Relaxed surfaces of RuMgAl2 (Fm-3m)

Miller indices refer to the conventional cell with roughly a = 6.1 Å. A slab's termination, or an adsorbate's site, needn't be the most stable one. Unless it was free, the lattice is the bulk crystal's, which may come from another functional.

A (100) slab (12 Al, 6 Mg and 6 Ru atoms), relaxed in RPBE:
24
Lattice="4.4322 0 0 0 8.8644 0 0 0 23.8221" pbc="T T F"
Mg 2.216 5.001 7.316
Al 0 6.673 7.647
Al 2.216 8.22 7.728
Mg 2.216 2.186 8.41
Ru 0 0.028 8.926
Ru 0 4.409 8.931
Al 2.216 4.565 10.224
Al 0 2.209 10.332
Al 0 6.662 10.259
Al 2.216 8.812 10.369
Ru 2.216 2.216 11.911
Mg 0 4.463 11.866
Ru 2.216 6.648 11.911
Mg 0 8.833 11.956
Al 0 2.223 13.49
Al 2.216 4.484 13.453
Al 0 6.634 13.563
Al 2.216 8.731 13.598
Ru 0 0.024 14.891
Ru 0 4.404 14.896
Mg 2.216 2.246 15.413
Al 2.216 5.077 16.094
Al 0 6.623 16.175
Mg 2.216 8.295 16.506

A (100) slab with H added as an adsorbate (24 Al, 1 H, 12 Mg and 12 Ru atoms), relaxed in RPBE with the first 28 atoms held:
49
Lattice="8.8644 0 0 0 8.8644 0 0 0 23.8221" pbc="T T F"
Mg 2.216 5.001 6.066
Mg 6.648 5.001 6.066
Al 0 6.673 6.397
Al 4.432 6.673 6.397
Al 2.216 8.22 6.478
Al 6.648 8.22 6.478
Mg 2.216 2.186 7.16
Mg 6.648 2.186 7.16
Ru 0 0.028 7.676
Ru 4.432 0.028 7.676
Ru 0 4.409 7.681
Ru 4.432 4.409 7.681
Al 2.216 4.565 8.974
Al 6.648 4.565 8.974
Al 0 6.662 9.009
Al 4.432 6.662 9.009
Al 0 2.209 9.082
Al 4.432 2.209 9.082
Al 2.216 8.812 9.119
Al 6.648 8.812 9.119
Mg 0 4.463 10.616
Mg 4.432 4.463 10.616
Ru 2.216 2.216 10.661
Ru 6.648 2.216 10.661
Ru 2.216 6.648 10.661
Ru 6.648 6.648 10.661
Mg 0 8.833 10.706
Mg 4.432 8.833 10.706
Al 4.43 2.216 12.23
Al 8.822 2.226 12.218
Al 2.216 4.495 12.205
Al 6.64 4.478 12.204
Al 4.444 6.625 12.323
Al 0.001 6.653 12.319
Al 2.221 8.715 12.343
Al 6.677 8.756 12.35
Ru 4.453 0.008 13.637
Ru 8.858 4.433 13.625
Ru 4.419 4.385 13.665
Ru 0.049 0.091 13.768
Mg 2.17 2.225 14.12
Mg 6.614 2.242 14.169
Al 6.651 5.061 14.849
Al 2.21 5.055 14.855
Al 0.004 6.602 14.934
Al 4.441 6.605 14.934
H 0.702 0.898 15.155
Mg 2.254 8.269 15.238
Mg 6.644 8.286 15.25

A (100) slab with H added as an adsorbate (24 Al, 1 H, 12 Mg and 12 Ru atoms), relaxed in RPBE with the first 28 atoms held:
49
Lattice="8.8644 0 0 0 8.8644 0 0 0 23.8221" pbc="T T F"
Mg 2.216 5.001 6.066
Mg 6.648 5.001 6.066
Al 0 6.673 6.397
Al 4.432 6.673 6.397
Al 2.216 8.22 6.478
Al 6.648 8.22 6.478
Mg 2.216 2.186 7.16
Mg 6.648 2.186 7.16
Ru 0 0.028 7.676
Ru 4.432 0.028 7.676
Ru 0 4.409 7.681
Ru 4.432 4.409 7.681
Al 2.216 4.565 8.974
Al 6.648 4.565 8.974
Al 0 6.662 9.009
Al 4.432 6.662 9.009
Al 0 2.209 9.082
Al 4.432 2.209 9.082
Al 2.216 8.812 9.119
Al 6.648 8.812 9.119
Mg 0 4.463 10.616
Mg 4.432 4.463 10.616
Ru 2.216 2.216 10.661
Ru 6.648 2.216 10.661
Ru 2.216 6.648 10.661
Ru 6.648 6.648 10.661
Mg 0 8.833 10.706
Mg 4.432 8.833 10.706
Al 0 2.225 12.215
Al 4.432 2.218 12.234
Al 2.22 4.487 12.205
Al 6.644 4.487 12.205
Al 0 6.642 12.309
Al 4.432 6.628 12.328
Al 2.205 8.74 12.351
Al 6.66 8.74 12.351
Ru 4.432 0.011 13.648
Ru 0 4.43 13.629
Ru 4.432 4.389 13.666
Ru 0 0.1 13.786
Mg 2.188 2.237 14.144
Mg 6.676 2.237 14.144
Al 2.214 5.058 14.855
Al 6.651 5.058 14.855
Al 0 6.599 14.925
Al 4.432 6.607 14.941
Mg 2.231 8.282 15.249
Mg 6.634 8.282 15.249
H 0 0.863 15.284

A (100) slab (24 Al, 12 Mg and 12 Ru atoms), relaxed in RPBE with the first 28 atoms held:
48
Lattice="8.8644 0 0 0 8.8644 0 0 0 23.8221" pbc="T T F"
Mg 2.216 5.001 6.066
Mg 6.648 5.001 6.066
Al 0 6.673 6.397
Al 4.432 6.673 6.397
Al 2.216 8.22 6.478
Al 6.648 8.22 6.478
Mg 2.216 2.186 7.16
Mg 6.648 2.186 7.16
Ru 0 0.028 7.676
Ru 4.432 0.028 7.676
Ru 0 4.409 7.681
Ru 4.432 4.409 7.681
Al 2.216 4.565 8.974
Al 6.648 4.565 8.974
Al 0 6.662 9.009
Al 4.432 6.662 9.009
Al 0 2.209 9.082
Al 4.432 2.209 9.082
Al 2.216 8.812 9.119
Al 6.648 8.812 9.119
Mg 0 4.463 10.616
Mg 4.432 4.463 10.616
Ru 2.216 2.216 10.661
Ru 6.648 2.216 10.661
Ru 2.216 6.648 10.661
Ru 6.648 6.648 10.661
Mg 0 8.833 10.706
Mg 4.432 8.833 10.706
Al 0.012 2.223 12.238
Al 4.428 2.223 12.238
Al 2.216 4.473 12.201
Al 6.649 4.473 12.203
Al 0.008 6.637 12.32
Al 4.427 6.636 12.32
Al 2.216 8.746 12.348
Al 6.65 8.73 12.348
Ru 0.002 0.021 13.647
Ru 4.436 0.019 13.641
Ru 0.001 4.412 13.647
Ru 4.431 4.408 13.645
Mg 6.652 2.234 14.157
Mg 2.215 2.251 14.182
Al 2.219 5.08 14.84
Al 6.648 5.061 14.848
Al 0 6.625 14.931
Al 4.437 6.623 14.932
Mg 2.219 8.31 15.263
Mg 6.65 8.305 15.264
